Relaxed structures: Pca21 ZrO2(100) on P-1 HfZrO4(001) [baddeleyite (001)]

1 cell of ZrO2(100) on 1 of HfZrO4(001), with [010] along [100]; the film is strained by +2.1% and +1.1% in the plane and −0.9% along its normal. The learned potential PET-MAD placed the film on the substrate, for up to three pairs of terminations. DFT then relaxed up to 6 Å on each side of the interface, with the rest of the substrate held and the rest of the film rigid, and the same atoms of each slab alone.

The interface (8 Hf, 60 O and 22 Zr atoms), relaxed in r2SCAN+rVV10:
90
Lattice="5.1182 0 0 0.0125 5.1936 0 0 0 51.84" pbc="T T F"
O 2.811 3.72 6.551
O 5.106 1.075 6.893
Zr 1.569 5.01 7.447
Hf 3.939 2.479 7.728
O 0.357 3.677 8.209
O 2.361 1.356 8.617
O 2.75 3.999 9.121
O 4.689 1.725 9.657
Hf 1.266 2.856 10.032
Zr 3.507 0.26 10.414
O 0.067 4.308 10.777
O 1.918 1.36 11.373
O 2.393 3.861 11.683
O 4.216 0.894 12.369
Zr 0.838 4.999 12.644
Hf 3.048 2.41 13.072
O 4.775 3.48 13.349
O 1.483 1.296 14.053
O 1.979 3.943 14.269
O 3.805 1.758 14.972
Hf 0.415 2.828 15.249
Zr 2.624 0.239 15.677
O 4.364 4.344 15.952
O 1.045 1.368 16.665
O 1.555 3.859 16.881
O 3.354 0.883 17.593
Zr 5.094 4.988 17.868
Hf 2.185 2.399 18.296
O 3.913 3.469 18.573
O 0.621 1.284 19.276
O 1.117 3.932 19.492
O 2.943 1.747 20.196
Hf 4.67 2.817 20.473
Zr 1.762 0.228 20.901
O 3.502 4.333 21.176
O 0.188 1.359 21.89
O 0.689 3.862 22.125
O 2.528 0.92 22.768
Zr 4.228 4.981 23.104
Hf 1.327 2.376 23.524
O 3.002 3.536 23.879
O 4.893 1.27 24.502
O 0.235 3.902 24.763
O 2.162 1.605 25.321
Hf 3.789 2.797 25.74
Zr 0.909 0.223 26.143
O 2.498 4.131 26.605
O 4.501 1.329 27.117
O 4.879 3.873 27.387
O 1.857 1.131 27.872
Zr 3.326 4.948 28.412
Zr 0.549 2.387 28.754
O 1.755 4.005 29.347
O 4.298 1.083 29.751
O 4.372 3.678 30.005
O 1.613 1.535 30.491
Zr 0.609 4.952 31.041
Zr 3.282 2.368 31.335
O 2.279 4.183 31.924
O 4.674 1.067 32.373
O 4.687 3.667 32.604
O 2.286 1.609 33.093
Zr 3.316 4.959 33.641
Zr 0.586 2.362 33.96
O 1.61 4.208 34.508
O 4.319 1.076 35.008
O 4.324 3.673 35.205
O 1.603 1.612 35.707
Zr 0.592 4.957 36.253
Zr 3.309 2.362 36.573
O 2.293 4.206 37.122
O 4.687 1.073 37.621
O 4.696 3.669 37.819
O 2.286 1.609 38.319
Zr 3.316 4.959 38.868
Zr 0.586 2.362 39.186
O 1.61 4.208 39.734
O 4.331 1.086 40.169
O 4.344 3.677 40.519
O 1.634 1.551 40.907
Zr 0.611 4.989 41.51
Zr 3.279 2.365 41.787
O 2.164 4.044 42.408
O 4.598 1.078 42.715
O 4.588 3.654 43.285
O 2.131 1.361 43.519
Zr 3.246 4.991 44.212
Zr 0.607 2.329 44.356
O 1.93 3.764 45.108
O 4.522 1.038 45.289

The strained slab of Pca21 ZrO2(100) alone (28 O and 14 Zr atoms), relaxed in r2SCAN+rVV10:
42
Lattice="5.1182 0 0 0.0125 5.1936 0 0 0 32" pbc="T T F"
O 4.495 3.614 7.126
O 1.975 1.157 7.32
Zr 3.301 4.904 8.056
Zr 0.66 2.381 8.203
O 1.771 3.944 8.896
O 4.433 1.036 9.12
O 4.421 3.659 9.694
O 1.726 1.446 10.016
Zr 0.62 4.954 10.623
Zr 3.287 2.389 10.9
O 2.269 4.15 11.505
O 4.664 1.074 11.89
O 4.688 3.681 12.238
O 2.285 1.61 12.679
Zr 3.315 4.96 13.227
Zr 0.585 2.363 13.546
O 1.609 4.21 14.094
O 4.318 1.078 14.594
O 4.323 3.675 14.791
O 1.602 1.614 15.293
Zr 0.591 4.959 15.839
Zr 3.308 2.363 16.159
O 2.292 4.207 16.708
O 4.686 1.075 17.207
O 4.695 3.671 17.405
O 2.285 1.61 17.905
Zr 3.315 4.96 18.454
Zr 0.585 2.363 18.772
O 1.609 4.21 19.321
O 4.33 1.087 19.756
O 4.343 3.679 20.105
O 1.634 1.553 20.493
Zr 0.61 4.991 21.096
Zr 3.279 2.367 21.373
O 2.164 4.045 21.994
O 4.597 1.08 22.301
O 4.588 3.656 22.872
O 2.13 1.362 23.105
Zr 3.245 4.992 23.798
Zr 0.606 2.33 23.942
O 1.929 3.765 24.694
O 4.521 1.04 24.875

The interface (8 Hf, 60 O and 22 Zr atoms), relaxed in r2SCAN+rVV10:
90
Lattice="5.1182 0 0 0.0125 5.1936 0 0 0 51.84" pbc="T T F"
O 3.239 4.133 6.627
O 0.469 1.612 6.947
Hf 2.005 2.866 7.551
Zr 4.379 0.219 7.755
O 0.769 4.178 8.291
O 2.803 1.336 8.687
O 3.156 3.843 9.209
O 5.11 0.973 9.726
Zr 1.675 5.004 10.12
Hf 3.931 2.415 10.502
O 0.477 3.546 10.867
O 2.356 1.329 11.453
O 2.816 3.974 11.77
O 4.668 1.769 12.441
Hf 1.277 2.839 12.718
Zr 3.487 0.25 13.146
O 0.108 4.355 13.421
O 1.907 1.379 14.133
O 2.418 3.871 14.35
O 4.216 0.894 15.062
Zr 0.838 4.999 15.337
Hf 3.048 2.41 15.765
O 4.775 3.48 16.042
O 1.483 1.296 16.745
O 1.979 3.943 16.962
O 3.805 1.758 17.665
Hf 0.415 2.828 17.942
Zr 2.624 0.239 18.37
O 4.364 4.344 18.645
O 1.045 1.368 19.357
O 1.555 3.859 19.573
O 3.354 0.883 20.286
Zr 5.094 4.988 20.561
Hf 2.185 2.399 20.989
O 3.913 3.469 21.266
O 0.625 1.28 21.963
O 1.123 3.933 22.162
O 2.922 1.786 22.936
Hf 4.668 2.823 23.174
Zr 1.789 0.201 23.577
O 3.535 4.348 23.91
O 0.234 1.352 24.582
O 0.727 3.866 24.709
O 2.497 0.741 25.551
Zr 4.27 5.017 25.908
Hf 1.522 2.507 25.981
O 3.464 3.042 26.319
O 0.35 1.409 27.288
O 0.78 3.978 27.287
O 3.38 4.868 27.879
Zr 4.268 2.996 28.378
Zr 1.544 0.24 28.669
O 2.793 1.874 29.192
O 0.074 4.345 29.769
O 0.239 1.783 29.915
O 2.554 4.486 30.326
Zr 3.947 0.684 30.948
Zr 1.208 3.237 31.265
O 2.313 1.551 31.861
O 4.941 4.596 32.309
O 4.976 1.999 32.521
O 2.245 4.057 33.008
Zr 1.215 0.707 33.556
Zr 3.945 3.304 33.875
O 2.92 1.457 34.423
O 0.212 4.59 34.923
O 0.206 1.993 35.121
O 2.928 4.053 35.623
Zr 3.938 0.708 36.169
Zr 1.222 3.304 36.488
O 2.237 1.46 37.037
O 4.962 4.592 37.536
O 4.953 1.996 37.734
O 2.245 4.057 38.234
Zr 1.215 0.707 38.783
Zr 3.945 3.304 39.102
O 2.92 1.457 39.65
O 0.2 4.58 40.085
O 0.187 1.989 40.434
O 2.896 4.114 40.822
Zr 3.92 0.676 41.425
Zr 1.251 3.301 41.703
O 2.366 1.622 42.323
O 5.051 4.587 42.63
O 5.06 2.011 43.201
O 2.4 4.305 43.434
Zr 1.285 0.675 44.127
Zr 3.924 3.337 44.271
O 2.601 1.902 45.023
O 5.127 4.627 45.204
